Relaxed structures from a DFT study of a free-standing 0.61 nm diameter [2-1-10] nanowire of TaN (P-6m2); 8 atoms per repeat

They can include metastable forms, forms that only their symmetry keeps from distorting, and reference structures, such as a clean host or a free molecule. Many lattices were held, and may come from another functional.

A wire (4 N and 4 Ta atoms), relaxed in PBEsol:
8
Lattice="2.9372 0 0 0 16.9 0 0 -8.45 14.6358" pbc="T F F"
N 1.469 4.225 5.507
Ta 0 2.859 6.164
Ta 0 5.591 6.163
N 0 4.225 7.777
N 0 1.605 7.932
N 0 6.845 7.932
Ta 1.469 2.71 8.534
Ta 1.469 5.74 8.534

A wire (4 N and 4 Ta atoms), relaxed in r2SCAN:
8
Lattice="2.9372 0 0 0 16.9 0 0 -8.45 14.6358" pbc="T F F"
N 1.469 4.225 5.475
Ta 0 2.852 6.156
Ta 0 5.598 6.156
N 0 4.225 7.781
N 0 1.61 7.936
N 0 6.84 7.935
Ta 1.469 2.714 8.552
Ta 1.468 5.736 8.552
